Relaxed point defects in CsCuP2S6 (I4/mcm)

Each is one defect in a periodic cell, named by the atoms that it adds and removes. Nearby atoms may have rearranged, and its site needn't be the most stable one. Unless it was free, the lattice is the bulk crystal's, which may come from another functional.

One S vacancy (Cs6Cu6P12S35, charge -2), relaxed in r2SCAN:
59
Lattice="4.0999 4.0999 8.573 -8.1999 8.1999 0 -12.2998 -4.0999 8.573" pbc="T T T"
S -5.205 1.215 2.595
S -6.798 5.501 2.552
S -11.067 7.084 2.601
S -1.35 2.732 2.805
Cu -8.225 4.063 4.195
Cu -4.058 0.034 4.291
Cs -8.251 0.126 4.311
Cs -12.187 4.042 4.313
Cu -0.06 4.016 4.332
Cs -4.147 4.175 4.515
Cs -8.125 8.133 4.534
S -7.011 2.969 5.804
S -9.351 5.26 5.803
S -5.226 -1.122 5.979
S -2.898 1.199 5.988
S 1.262 3.017 6.008
S -1.069 5.334 6.007
S -5.037 7.259 6.052
S -11.343 0.972 6.285
P -8.59 3.699 7.019
P -3.817 8.486 7.035
P -4.066 0.035 7.12
P -16.436 4.073 7.078
P 0.103 4.184 7.142
P -12.572 -0.265 7.207
S -17.551 2.966 8.53
S -2.637 7.473 8.468
S -4.837 9.661 8.47
S -5.157 1.156 8.567
S -1.003 3.073 8.575
S -7.569 4.742 8.581
S -15.356 5.167 8.558
S 1.191 5.273 8.603
S -11.15 7.141 8.566
S -11.559 -1.455 8.668
S -13.761 0.734 8.677
P -3.819 8.484 9.938
P -16.463 4.057 9.989
P -12.256 8.245 10.013
P -12.567 -0.272 10.107
P 0.08 4.162 10.054
P -8.563 3.744 10.196
S -5.05 7.254 10.874
S -11.339 0.959 11.073
S -15.29 2.91 11.127
S -17.616 5.225 11.126
S -13.435 7.069 11.12
S -11.104 9.39 11.174
S -6.955 3.048 11.384
S -9.297 5.354 11.361
Cs -8.218 0.112 12.579
Cs -12.211 4.08 12.586
Cu -16.305 4.222 12.807
Cu -12.269 8.201 12.838
Cu -8.243 4.107 12.979
S -15.024 5.488 14.349
S -5.281 1.148 14.521
S -11.148 7.017 14.545
S -9.588 2.727 14.572

One S vacancy (Cs6Cu6P12S35, charge -1, atomic moments summing to 0.7 μB), relaxed in r2SCAN:
59
Lattice="4.0999 4.0999 8.573 -8.1999 8.1999 0 -12.2998 -4.0999 8.573" pbc="T T T"
S -5.202 1.215 2.601
S -6.902 5.388 2.635
S -11.069 7.087 2.603
S -1.29 2.798 2.722
Cu -8.114 4.132 4.248
Cu -4.059 0.03 4.297
Cs -8.231 0.072 4.287
Cu -0.028 4.031 4.318
Cs -12.229 4.059 4.274
Cs -4.12 4.152 4.486
Cs -8.151 8.168 4.489
S -7.023 2.932 5.9
S -9.356 5.243 5.872
S -5.232 -1.133 5.978
S -2.906 1.19 6.007
S 1.241 2.994 6.015
S -1.086 5.308 6.008
S -5.105 7.205 6.048
S -11.299 1.006 6.11
P -4.077 0.021 7.125
P -8.404 3.888 7.126
P -16.45 4.066 7.093
P 0.082 4.16 7.148
P -3.903 8.409 7.08
P -12.493 -0.19 7.154
S -17.558 2.964 8.549
S -2.744 7.372 8.524
S -4.942 9.552 8.536
S -11.445 -1.334 8.611
S -13.636 0.851 8.618
S -5.177 1.126 8.573
S -1.02 3.059 8.594
S -7.305 5.018 8.556
S -15.36 5.161 8.557
S 1.176 5.26 8.597
S -11.174 7.121 8.572
P -8.395 3.914 10.012
P -16.466 4.061 10
P -12.282 8.216 10.019
P -3.919 8.377 9.988
P -12.48 -0.184 10.067
P 0.073 4.158 10.053
S -5.119 7.163 10.992
S -11.276 1.024 11.092
S -15.3 2.913 11.142
S -17.624 5.231 11.13
S -13.46 7.044 11.128
S -9.358 5.287 11.241
S -11.133 9.363 11.179
S -7.016 2.988 11.259
Cs -8.221 0.053 12.655
Cs -12.272 4.077 12.67
Cu -16.353 4.202 12.827
Cu -12.317 8.184 12.849
Cu -8.278 4.07 12.882
S -15.094 5.432 14.43
S -5.303 1.139 14.541
S -9.524 2.787 14.539
S -11.171 7.01 14.549

One Cu vacancy (Cs6Cu5P12S36, charge -1), loosely relaxed in r2SCAN:
59
Lattice="4.0999 4.0999 8.573 -8.1999 8.1999 0 -12.2998 -4.0999 8.573" pbc="T T T"
S -1.038 3.058 2.486
S -7.002 5.291 2.575
S -5.248 1.192 2.662
S -11.123 7.081 2.671
Cu -4.129 0.003 4.349
Cu -8.158 4.124 4.267
Cs -3.953 4.093 4.255
Cu -4.103 8.187 4.273
Cs -8.208 8.35 4.266
S -11.093 1.213 5.874
S -9.321 5.305 5.95
S -5.317 -1.208 5.997
S -6.984 2.978 5.957
S -5.254 7.044 5.985
S -2.985 1.122 6.087
S 1.155 2.869 6.169
S -1.236 5.25 6.156
P -12.228 0.075 7.084
P -16.414 4.08 7.102
P -8.183 4.116 7.081
P -4.088 8.205 7.118
P -4.168 -0.064 7.158
P -0.029 4.077 7.166
S -11.103 -0.998 8.493
S -13.297 1.198 8.5
S -9.317 2.983 8.477
S -15.309 5.192 8.539
S -5.296 1.001 8.611
S -17.503 2.991 8.57
S -7.119 5.186 8.576
S 1.083 5.2 8.635
S -11.299 7.004 8.605
S -2.982 7.114 8.573
S -5.178 9.313 8.573
S -1.11 3.001 8.699
P -12.174 0.122 10.002
P -16.396 4.099 10.006
P -8.252 4.055 9.977
P -4.068 8.226 10.019
P 0.004 4.122 10.078
P -12.392 8.104 10.06
S -10.954 1.333 10.959
S -15.225 2.949 11.134
S -7.101 2.89 11.116
S -9.428 5.209 11.103
S -17.549 5.264 11.139
S -13.546 6.95 11.203
S -5.233 7.066 11.155
S -11.217 9.278 11.165
Cu -8.192 4.139 12.806
Cs -4.109 4.088 12.812
Cs -8.21 8.199 12.806
Cs -8.364 0 12.933
Cs -12.298 3.932 12.922
Cu -12.348 8.13 12.867
S -5.291 1.127 14.546
S -9.305 3.004 14.54
S -15.23 5.259 14.545
S -11.156 7.005 14.553

One interstitial S atom (Cs6Cu6P12S37, charge -2), loosely relaxed in r2SCAN:
61
Lattice="4.0999 4.0999 8.573 -8.1999 8.1999 0 -12.2998 -4.0999 8.573" pbc="T T T"
S -6.975 5.217 2.441
S -1.444 3.27 2.456
S -5.248 1.089 2.625
S -11.167 6.93 2.639
Cs -8.218 8.421 3.789
Cu -8.185 4.123 4.199
Cu -4.077 -0.052 4.335
Cu -0.166 4.006 4.293
Cu -4.261 8.306 4.291
Cs -8.247 0.003 4.372
Cs -4.191 4.087 4.372
Cs -12.146 3.976 4.527
S -11.252 0.855 5.731
S -9.229 5.611 5.676
S -5.477 7.162 5.942
S -2.867 1.142 5.992
S 1.08 2.753 6.025
S -7.098 3.09 5.984
S -1.247 5.069 6.061
S -13.386 7.03 6.088
P -12.747 -0.038 6.892
P -8.333 4.355 6.983
P -4.257 8.238 7.09
P -3.959 -0.032 7.184
P -0.035 3.929 7.161
P -16.205 4.044 7.19
S -9.91 3.574 8.338
S -11.533 -1.051 8.484
S -7.371 5.439 8.521
S -3.153 7.047 8.463
S -17.358 2.965 8.613
S 1.095 5.053 8.579
S -10.991 7.074 8.588
S -5.304 9.304 8.603
S -5.012 1.048 8.684
S -1.134 2.877 8.659
S -15.087 5.065 8.665
S -12.849 2.001 9.102
P -8.621 4.322 9.85
P -12.227 0.129 10.041
P -4.134 8.176 9.977
S -11.849 3.42 10.09
P -0.013 3.996 10.062
P -16.308 4.072 10.101
P -12.064 8.13 10.092
S -7.518 2.938 10.778
S -17.469 5.389 11.046
S -5.244 7.01 11.145
S -9.558 5.496 11.169
S -13.184 6.947 11.235
S -10.938 9.321 11.238
S -10.81 0.555 11.378
S -15.32 2.907 11.364
Cs -7.846 -0.035 12.749
Cu -8.397 3.907 12.701
Cu -12.072 8.137 12.947
Cs -12.257 3.955 13.355
S -9.324 2.469 14.309
S -5.033 1.139 14.635
S -15.359 5.312 14.593
S -10.962 6.951 14.655

One interstitial Cs atom (Cs7Cu6P12S36, charge +1), relaxed in r2SCAN:
61
Lattice="4.0999 4.0999 8.573 -8.1999 8.1999 0 -12.2998 -4.0999 8.573" pbc="T T T"
S -5.303 1.083 2.613
S -7.142 5.305 2.635
S -11.083 7.064 2.605
S -1.116 2.763 2.67
Cs -4.078 4.186 4.058
Cu -4.08 -0.025 4.307
Cu -8.198 4.024 4.32
Cu -0.025 4.073 4.315
Cs -8.16 0.035 4.554
Cs -8.258 8.104 4.56
S -3.021 1.327 5.943
S -6.851 2.989 5.969
S 1.205 2.963 5.996
S -1.227 5.172 6.023
S -5.196 6.994 5.986
S -11.347 1.229 6.071
S -9.46 4.997 6.099
S -13.247 6.934 6.092
P -12.376 -0.114 7.139
P -4.01 0.087 7.134
P 0 4.064 7.145
P -16.496 4.22 7.146
P -4.12 8.211 7.144
P -8.1 3.981 7.153
S -11.2 -1.095 8.609
S -13.661 0.776 8.587
S -5.192 1.069 8.611
S -8.98 2.69 8.612
S -1.054 2.924 8.599
S -17.51 3.032 8.59
Cs -12.303 4.1 8.623
S -7.1 5.171 8.605
S 1.061 5.201 8.591
S -15.63 5.51 8.599
S -2.965 7.169 8.589
S -10.918 7.41 8.592
S -5.276 9.229 8.606
P -0.001 4.071 10.045
P -12.398 -0.104 10.069
P -8.101 3.982 10.057
P -16.516 4.216 10.051
P -4.119 8.187 10.052
P -12.19 8.287 10.061
S -11.368 1.247 11.12
S -15.155 3.195 11.101
S -9.469 5.011 11.098
S -13.2 6.94 11.141
S -2.99 1.341 11.235
S -17.773 5.2 11.233
S -5.193 6.932 11.178
S -6.869 2.996 11.264
Cs -8.212 8.132 12.472
Cs -8.225 -0.05 12.619
Cu -8.237 4.07 12.883
Cu -16.415 4.156 12.875
Cu -12.236 8.236 12.895
Cs -12.282 4.137 13.378
S -5.419 1.101 14.499
S -9.267 2.732 14.53
S -15.338 5.36 14.591
S -11.022 7.285 14.692

One interstitial Cu atom (Cs6Cu7P12S36, charge +1), relaxed in r2SCAN:
61
Lattice="4.0999 4.0999 8.573 -8.1999 8.1999 0 -12.2998 -4.0999 8.573" pbc="T T T"
S -1.121 3.081 2.44
S -7.25 5.25 2.448
S -5.342 1.104 2.56
S -11.163 7.046 2.58
Cs -4.163 4.141 4.012
Cs -8.264 8.25 4.134
Cu -8.258 4.097 4.212
Cu -4.125 0.027 4.28
Cu -0.245 3.945 4.339
Cu -4.207 8.19 4.264
Cs -8.163 -0.014 4.364
S -11.192 1.29 5.77
S -6.921 3.012 5.836
S -9.322 5.301 5.947
S -5.452 6.976 5.871
S -5.241 -1.157 5.996
S -2.985 1.236 5.952
S 1.082 2.914 5.952
S -1.356 5.121 6.017
P -12.27 0.219 7.036
P -8.073 4.156 6.971
P -4.09 0.038 7.103
P -0.113 4.01 7.123
P -16.276 4.111 7.141
P -4.396 8.144 7.098
S -11.08 -0.751 8.516
S -13.324 1.386 8.506
S -9.095 2.933 8.461
S 0.981 5.144 8.535
S -6.972 5.226 8.474
S -3.275 7.027 8.509
S -11.142 7.165 8.533
S -5.195 1.085 8.588
S -1.145 2.88 8.589
S -17.33 2.974 8.588
S -15.194 5.242 8.573
S -5.56 9.127 8.573
P -12.299 0.22 9.929
P -8.056 4.082 9.868
P -0.076 4.042 10.014
P -16.299 4.153 10.027
P -4.333 8.122 9.986
P -12.261 8.195 10.016
Cu -10.346 3.152 10.887
S -9.453 5.161 10.95
S -17.54 5.298 11.088
S -6.961 3.032 11.154
S -15.128 3.057 11.217
S -5.384 6.935 11.198
S -13.356 6.971 11.156
S -11.135 9.383 11.158
S -11.242 1.28 11.343
Cs -8.162 0.024 12.845
Cu -8.425 4 12.764
Cs -8.222 8.291 12.79
Cu -12.26 8.175 12.857
Cs -12.558 4.179 13.471
S -5.19 1.112 14.576
S -9.36 3.045 14.622
S -15.582 5.326 14.628
S -10.988 7.086 14.566

S in place of one Cs atom (Cs5Cu6P12S37, charge -1), loosely relaxed in r2SCAN:
60
Lattice="4.0999 4.0999 8.573 -8.1999 8.1999 0 -12.2998 -4.0999 8.573" pbc="T T T"
S -9.691 6.728 2.494
S -5.538 1.333 2.626
S -6.896 5.211 2.598
S -1.159 2.873 2.698
S -3.412 -1.023 2.799
Cu -7.965 3.97 4.29
Cs -12.066 4.12 4.311
Cs -4.039 4.218 4.335
Cs -8.298 -0.028 4.415
Cu -4.371 0.412 4.362
S -1.102 5.547 5.934
S -5.317 -1.048 6.033
S -2.979 1.266 5.994
S -6.857 2.801 6.032
S -9.045 5.242 5.968
S -5.249 7.081 5.968
S -11.212 1.101 6.061
S 1.014 3.015 6.069
P -4.152 0.137 7.135
P -7.998 4.032 7.125
P -16.368 4.07 7.128
P -0.086 4.288 7.096
P -4.02 8.161 7.103
P -12.389 -0.076 7.164
S -1.385 3.316 8.488
S -11.325 -1.202 8.606
S -13.5 0.999 8.612
S -5.242 1.225 8.613
S -17.407 2.904 8.559
S -9.156 2.962 8.579
S -6.87 5.065 8.619
S -15.312 5.204 8.571
S -2.921 7.06 8.552
S -11.238 7.242 8.574
S -5.055 9.309 8.602
S 1.008 5.305 8.66
P -8.056 4.03 10.037
P -16.375 4.055 10.03
P -0.299 4.337 9.974
P -3.978 8.185 10.028
P -12.33 8.311 10.043
P -12.374 -0.074 10.082
S -11.158 1.126 11.121
S -15.13 2.941 11.125
S -9.19 5.26 11.134
S -2.936 1.233 11.185
S -7.01 2.823 11.243
S -17.603 5.116 11.162
S -5.095 6.966 11.169
S -13.488 7.133 11.163
Cs -12.206 4.213 12.701
Cu -16.327 4.068 12.844
Cs -8.287 -0.128 12.919
Cu -12.346 0.081 12.883
Cu -8.212 4.02 12.894
Cu -12.276 8.239 12.872
S -15.122 5.199 14.523
S -11.052 7.096 14.532
S -5.3 1.089 14.591
S -9.435 2.883 14.56

S in place of one Cu atom (Cs6Cu5P12S37, charge +1), loosely relaxed in r2SCAN:
60
Lattice="4.0999 4.0999 8.573 -8.1999 8.1999 0 -12.2998 -4.0999 8.573" pbc="T T T"
S -1.428 2.223 2.181
S -3.089 -0.974 2.379
S -6.991 5.163 2.602
S -5.427 1.32 2.684
Cu -4.11 0.091 4.243
Cs -4.017 4.111 4.218
Cu -8.109 3.969 4.317
Cs -12.25 4.166 4.27
Cs -8.198 7.888 4.283
Cu -4.102 8.201 4.291
Cs -8.157 -0.029 4.434
S 0.198 3.131 4.424
S -2.803 1.213 5.89
S -5.117 -1.101 5.995
S -6.922 2.888 6.029
S -9.33 5.118 6.025
S -1.523 5.751 5.954
S -5.245 7.019 5.99
S -11.112 1.165 6.117
S 1.131 3.667 6.1
P -12.249 -0.095 7.13
P -3.944 0.088 7.089
P -16.414 4.104 7.104
P -4.083 8.167 7.136
P -8.1 4.037 7.157
P -0.418 4.724 7.158
S -5.025 1.22 8.527
S -1.365 3.399 8.477
S -11.16 -1.283 8.569
S -17.486 2.987 8.561
S -15.373 5.243 8.563
S -7.008 5.188 8.568
S 0.782 5.659 8.558
S -3.003 7.05 8.593
S -11.022 7.236 8.551
S -5.181 9.247 8.597
S -13.392 0.899 8.683
S -9.153 2.967 8.674
P -12.571 -0.549 9.936
P -16.428 4.107 10.017
P -0.207 4.368 10.003
P -4.086 8.133 10.049
P -12.163 8.307 9.989
P -8.059 4.123 10.071
S -13.347 7.117 11.07
S -2.842 1.255 11.173
S -15.218 2.995 11.151
S -6.889 2.988 11.222
S -17.635 5.212 11.17
S -9.23 5.299 11.185
S -5.254 6.99 11.192
S -11.683 0.527 11.52
Cs -8.101 -0.036 12.664
Cs -12.228 4.231 12.729
Cu -12.227 8.238 12.831
Cu -8.112 4.141 12.9
S -5.3 1.125 14.524
S -9.308 2.9 14.528
S -15.248 5.261 14.576
S -11.096 7.084 14.56

Cs in place of one S atom (Cs7Cu6P12S35, charge +1), relaxed in r2SCAN:
60
Lattice="4.0999 4.0999 8.573 -8.1999 8.1999 0 -12.2998 -4.0999 8.573" pbc="T T T"
S -1.18 2.749 2.528
S -11.069 7.11 2.538
S -5.289 1.098 2.558
S -7.087 5.254 2.817
Cs -4.094 4.115 4.203
Cu -4.087 -0.014 4.257
Cu -4.04 8.231 4.382
Cs -8.225 8.13 4.514
Cs -8.166 -0.004 4.566
Cu -8.131 4.047 4.601
S -11.402 1.167 5.857
S -2.984 1.26 5.93
S 1.203 2.993 5.89
S -1.2 5.206 5.909
S -13.226 6.888 6.026
S -5.168 7.013 6.075
S -6.898 2.958 6.317
S -9.359 5.107 6.387
P -12.449 -0.155 6.936
P 0.011 4.097 7.048
P -4.001 0.025 7.106
P -16.409 4.137 7.17
P -4.082 8.192 7.268
P -7.888 4.263 7.463
S -11.308 -1.181 8.407
S -13.726 0.737 8.397
S -1.042 2.967 8.517
Cs -12.119 3.922 8.5
S 1.067 5.239 8.497
S -5.201 1.014 8.56
S -17.389 2.937 8.63
S -15.475 5.385 8.623
S -6.704 5.576 8.625
S -10.943 7.34 8.585
S -2.955 7.123 8.729
S -5.216 9.216 8.753
P -7.905 4.238 9.733
P -12.464 -0.156 9.884
P 0.014 4.108 9.965
P -12.218 8.249 10.029
P -16.399 4.125 10.09
P -4.074 8.163 10.211
S -9.42 5.057 10.776
S -11.379 1.163 10.919
S -6.919 2.947 10.898
S -13.226 6.916 11.131
S -3.039 1.324 11.202
S -15.086 3.089 11.181
S -17.653 5.141 11.25
S -5.145 6.963 11.403
Cs -8.242 8.164 12.364
Cs -8.175 -0.066 12.561
Cu -8.229 4.016 12.577
Cu -12.347 -0.037 12.745
Cu -12.235 8.198 12.885
Cs -12.298 4.166 13.234
S -9.327 2.732 14.27
S -5.36 1.029 14.556
S -10.973 7.222 14.646
S -15.293 5.327 14.707

Cs in place of one S atom (Cs7Cu6P12S35, charge -1), loosely relaxed in r2SCAN:
60
Lattice="4.0999 4.0999 8.573 -8.1999 8.1999 0 -12.2998 -4.0999 8.573" pbc="T T T"
S -5.232 1.13 2.605
S -6.909 5.473 2.568
S -11.028 7.073 2.633
S -1.225 2.686 2.785
Cu -8.239 3.956 4.185
Cu -4.044 0.019 4.311
Cu -0.072 4.049 4.344
Cs -4.107 4.184 4.291
Cs -8.194 0.119 4.497
Cs -8.152 7.992 4.703
S -6.874 3.03 5.785
S -9.546 4.971 5.8
S -2.916 1.275 5.959
S 1.278 3.019 5.98
S -4.972 7.181 6.005
S -1.145 5.237 6.059
S -13.29 6.995 6.051
S -11.473 1.078 6.188
P -8.507 3.552 6.991
P -3.882 8.48 7.047
P -4.009 0.083 7.123
P -16.346 4.157 7.094
P -12.554 -0.23 7.205
P 0.094 4.116 7.154
S -2.605 7.516 8.433
S -17.393 2.977 8.534
Cs -11.797 3.839 8.519
S -4.994 9.51 8.52
S -5.139 1.161 8.58
S -0.958 2.967 8.597
S -7.643 4.73 8.56
S 1.161 5.228 8.617
S -15.367 5.345 8.576
S -10.98 7.32 8.584
S -11.416 -1.277 8.674
S -13.805 0.709 8.671
P -3.84 8.395 9.935
P -16.387 4.133 10.006
P -12.187 8.316 10.035
P -12.54 -0.207 10.122
P 0.081 4.102 10.072
P -8.488 3.58 10.159
S -4.929 7.023 10.858
S -11.453 1.147 11.101
S -15.104 3.072 11.112
S -17.637 5.182 11.143
S -13.273 7.046 11.134
S -2.895 1.315 11.194
S -9.597 5.012 11.269
S -6.863 3.159 11.414
Cs -8.049 7.952 12.275
Cs -8.212 0.142 12.399
Cu -16.253 4.244 12.813
Cu -8.381 3.968 12.944
Cu -12.159 8.249 12.858
Cs -12.292 4.153 13.178
S -15.198 5.634 14.412
S -5.266 1.12 14.516
S -9.477 2.63 14.618
S -10.936 7.196 14.593

Cu in place of one S atom (Cs6Cu7P12S35, charge +1), relaxed in r2SCAN:
60
Lattice="4.0999 4.0999 8.573 -8.1999 8.1999 0 -12.2998 -4.0999 8.573" pbc="T T T"
S -5.212 1.221 2.662
S -11.051 7.109 2.651
S -7.176 5.126 2.76
Cu -4.062 0.022 4.339
Cu -8.383 3.917 4.342
Cs -4.116 4.108 4.424
Cs -8.182 8.183 4.434
Cu -0.092 3.957 4.583
S -11.107 1.221 5.861
S -5.262 -1.178 5.961
S -7.246 2.739 6.016
S -9.589 5.063 5.994
S -5.223 7.067 6.014
S -2.935 1.163 6.07
S 1.282 3.022 6.136
S -1.078 5.339 6.112
P -12.278 0.029 6.963
P -4.128 -0.034 7.132
P -16.395 4.083 7.132
P -8.473 3.857 7.169
P -4.076 8.231 7.158
P 0.098 4.19 7.257
S -11.151 -1.059 8.394
S -13.377 1.126 8.406
S -7.28 5.074 8.443
S -5.267 1.029 8.574
S -17.48 2.983 8.593
S -15.293 5.192 8.568
S -11.254 7.045 8.578
S -2.981 7.134 8.616
S -5.187 9.302 8.625
S -1.015 3.075 8.66
S 1.176 5.302 8.694
Cu -9.618 2.698 8.755
P -12.025 0.271 9.774
P -16.388 4.098 10.031
P -8.271 4.063 9.984
P -12.356 8.145 10.019
P 0.072 4.174 10.122
P -4.167 8.129 10.063
S -10.678 1.634 10.439
S -7.031 2.974 11.121
S -9.399 5.279 11.115
S -5.362 6.914 11.098
S -11.203 9.322 11.138
S -13.012 -0.733 11.188
S -15.233 2.937 11.172
S -17.562 5.257 11.156
S -13.5 6.986 11.171
Cs -8.29 8.253 12.711
Cs -8.196 0.006 12.783
Cs -4.061 3.999 12.774
Cs -12.317 4.098 12.828
Cu -8.18 4.179 12.77
Cu -16.383 4.126 12.871
Cu -12.331 8.159 12.865
S -9.336 2.961 14.428
S -5.271 1.129 14.566
S -15.232 5.3 14.591
S -11.136 7.031 14.555

Cu in place of one S atom (Cs6Cu7P12S35, charge -1), loosely relaxed in r2SCAN:
60
Lattice="4.0999 4.0999 8.573 -8.1999 8.1999 0 -12.2998 -4.0999 8.573" pbc="T T T"
S -5.22 1.213 2.64
S -6.855 5.444 2.551
S -11.078 7.08 2.663
S -1.248 2.847 2.812
Cu -8.24 4.043 4.098
Cu -4.093 0.021 4.337
Cu -0.021 4.056 4.422
Cs -4.089 4.182 4.457
Cs -8.134 8.208 4.463
S -6.979 2.948 5.687
S -9.368 5.313 5.663
S -5.301 -1.18 5.965
S -5.097 7.224 6.049
S -2.963 1.15 6.066
S 1.23 2.981 6.093
S -1.106 5.297 6.099
S -10.899 1.434 6.693
P -8.431 3.884 6.82
P -3.88 8.443 7.047
P -4.156 -0.042 7.137
P -16.406 4.111 7.119
P 0.064 4.14 7.224
P -12.239 0.076 7.367
Cu -9.743 2.62 8.134
S -7.448 4.897 8.428
S -2.69 7.425 8.468
S -4.897 9.619 8.481
S -5.277 1.033 8.592
S -17.515 2.993 8.557
S -15.327 5.202 8.591
S -11.278 7.03 8.585
S -1.032 3.032 8.664
S 1.167 5.242 8.657
S -11.346 -1.232 8.775
S -13.553 0.952 8.779
P -8.595 3.738 9.795
P -3.872 8.434 9.925
P -16.435 4.089 10.021
P -12.359 8.146 10.038
P 0.06 4.144 10.116
P -12.411 -0.103 10.221
S -5.116 7.181 10.83
S -7.208 2.814 11.054
S -9.525 5.109 11.066
S -17.605 5.25 11.148
S -15.268 2.939 11.16
S -13.51 6.995 11.198
S -11.189 9.314 11.159
S -11.216 1.101 11.264
Cu -8.573 3.749 12.601
Cs -4.263 4.166 12.743
Cs -8.148 8.043 12.74
Cs -8.228 0.045 12.823
Cu -16.345 4.205 12.831
Cs -12.281 4.078 12.857
Cu -12.336 8.175 12.874
S -15.075 5.459 14.389
S -5.265 1.18 14.568
S -9.178 3.125 14.585
S -11.126 7.058 14.571

Cu in place of one S atom (Cs6Cu7P12S35, charge -3), relaxed in r2SCAN:
60
Lattice="4.0999 4.0999 8.573 -8.1999 8.1999 0 -12.2998 -4.0999 8.573" pbc="T T T"
S -5.24 0.998 2.454
S -6.924 5.487 2.489
S -11.045 6.94 2.6
S -1.42 2.42 3.108
Cs -4.023 4.246 4.093
Cu -4.099 -0.072 4.222
Cu -8.125 4.133 4.16
Cs -8.082 8.097 4.563
Cs -8.285 0.304 4.673
S -6.77 3.17 5.761
S -9.36 5.204 5.793
S -3.011 1.204 5.882
S 1.466 2.998 5.853
S -0.969 5.164 5.948
S -5.247 -1.198 5.958
S -4.998 7.162 5.951
S -11.601 1.1 6.298
P -8.522 3.59 6.853
P -16.379 4.389 7.028
P -3.898 8.435 7.009
P -4.122 0.037 7.055
P 0.266 4.077 7.052
P -12.966 -0.035 7.324
S -14.612 0.812 7.961
S -0.802 2.86 8.439
S -2.702 7.424 8.436
S -5.24 1.113 8.52
S -17.378 3.174 8.473
S -15.348 5.502 8.525
S -11.158 7.2 8.512
S -5.027 9.497 8.46
S -7.652 4.58 8.605
S 1.32 5.128 8.574
S -11.802 -0.702 9.066
S -9.429 1.967 9.636
P -3.907 8.398 9.906
P 0.15 3.997 9.971
P -16.355 4.292 9.964
P -12.248 8.298 9.973
P -8.411 3.596 10.31
P -13.045 0.028 10.668
Cu -11.002 0.954 10.754
S -5.03 7.114 10.91
S -2.92 1.36 11.031
S -15.084 3.214 11.051
S -17.626 5.323 11.108
S -13.291 7.087 11.165
S -6.778 3.097 11.417
S -9.477 4.953 11.374
Cs -8.093 0.119 12.521
Cu -12.044 -0.244 12.655
Cs -8.069 7.987 12.744
Cu -16.297 4.274 12.76
Cu -12.351 8.574 12.778
Cu -8.188 3.907 13.105
Cs -12.046 4.108 13.373
S -15.14 5.547 14.408
S -11.048 7.5 14.408
S -5.38 1.365 14.541
S -9.219 2.431 14.704

Cu in place of one S atom (Cs6Cu7P12S35, charge -2, atomic moments summing to 0.6 μB), loosely relaxed in r2SCAN:
60
Lattice="4.0999 4.0999 8.573 -8.1999 8.1999 0 -12.2998 -4.0999 8.573" pbc="T T T"
S -5.184 1.054 2.426
S -6.934 5.471 2.509
S -11.022 6.968 2.548
S -1.456 2.472 3.018
Cu -4.06 -0.042 4.191
Cu -8.125 4.127 4.179
Cs -4.088 4.262 4.206
Cs -8.24 0.274 4.589
Cs -8.115 8.066 4.562
S 1.435 3.011 5.803
S -6.789 3.132 5.782
S -9.361 5.191 5.826
S -5.225 -1.168 5.915
S -2.986 1.219 5.87
S -0.939 5.229 5.902
S -5.022 7.183 5.955
S -11.692 1.175 6.297
P -8.547 3.551 6.852
P -4.106 0.05 7.036
P 0.273 4.11 7.021
P -16.37 4.361 7.046
P -3.912 8.436 7.025
P -12.915 -0.033 7.363
S -14.511 0.762 8.222
S -0.816 2.917 8.396
S -5.222 1.131 8.491
S -17.4 3.162 8.479
S 1.349 5.142 8.526
S -15.347 5.489 8.535
S -11.148 7.212 8.488
S -2.729 7.417 8.453
S -5.036 9.5 8.474
S -7.646 4.537 8.619
S -11.727 -0.782 9.049
S -9.438 1.944 9.665
P 0.169 4.029 9.934
P -3.928 8.393 9.925
P -16.358 4.272 9.965
P -12.242 8.306 9.951
P -8.4 3.584 10.313
P -13.051 0 10.559
Cu -11.05 0.931 10.676
S -5.061 7.123 10.935
S -2.915 1.353 11.027
S -15.099 3.181 11.059
S -17.61 5.31 11.121
S -13.289 7.092 11.135
S -9.449 4.935 11.401
S -6.796 3.046 11.452
Cs -8.069 0.076 12.545
Cu -12.218 -0.232 12.693
Cs -8.084 8.074 12.719
Cu -16.279 4.261 12.773
Cu -12.285 8.498 12.779
Cu -8.188 3.889 13.122
Cs -12.085 4.217 13.417
S -15.141 5.543 14.427
S -5.326 1.343 14.51
S -11.025 7.439 14.462
S -9.255 2.49 14.718

Cu in place of one P atom (Cs6Cu7P11S36, charge -4, atomic moments summing to 1.5 μB), loosely relaxed in r2SCAN:
60
Lattice="4.0999 4.0999 8.573 -8.1999 8.1999 0 -12.2998 -4.0999 8.573" pbc="T T T"
S -5.446 1.206 2.585
S -7.011 5.17 2.681
S -11.267 7.156 2.769
S -1.305 2.779 2.986
Cs -4.062 4.115 4.205
Cs -8.132 8.227 4.208
Cu -4.329 0.146 4.336
Cu -8.197 4.004 4.316
Cs -8.366 -0.003 4.481
S -5.153 7.017 5.779
S -11.25 1.308 5.936
S -5.305 -1.174 6.013
S -2.987 1.194 5.963
S -0.964 5.121 5.986
S -9.434 5.156 5.987
S -7.075 2.865 6.056
S 1.408 2.768 6.344
P -16.325 4.071 7.002
P -4.128 8.342 6.955
P -4.134 0.027 7.101
P -8.309 3.992 7.165
P 0.18 4.018 7.205
P -12.297 0.055 7.258
S -10.967 -0.916 8.449
S -13.597 1.024 8.419
S -15.241 5.186 8.447
S -17.361 2.916 8.458
S -3.089 7.303 8.486
S -5.261 1.116 8.572
S -9.425 2.877 8.648
S -1.074 3.034 8.644
S -7.227 5.135 8.574
S -11.203 7.144 8.558
S 1.108 5.259 8.713
S -5.449 9.461 9.014
P -16.306 4.062 9.916
P -8.301 4.012 10.048
P -12.327 8.228 10.002
P -4.217 8.287 10.044
P -0.058 4.181 10.108
Cu -12.241 -0.147 10.179
S -15.097 2.948 11.027
S -17.504 5.226 10.987
S -2.982 1.23 11.111
S -13.446 7.022 11.122
S -7.056 2.926 11.157
S -9.421 5.234 11.155
S -5.151 6.884 11.186
S -10.93 1.31 11.324
Cu -12.489 0.341 12.546
Cu -16.293 4.107 12.703
Cs -8.126 8.156 12.664
Cu -12.288 8.21 12.797
Cs -8.278 -0.029 12.862
Cu -8.195 4.139 12.89
Cs -12.106 3.998 13.03
S -15.084 5.239 14.341
S -11.017 7.1 14.413
S -5.28 1.084 14.502
S -9.16 2.851 14.534
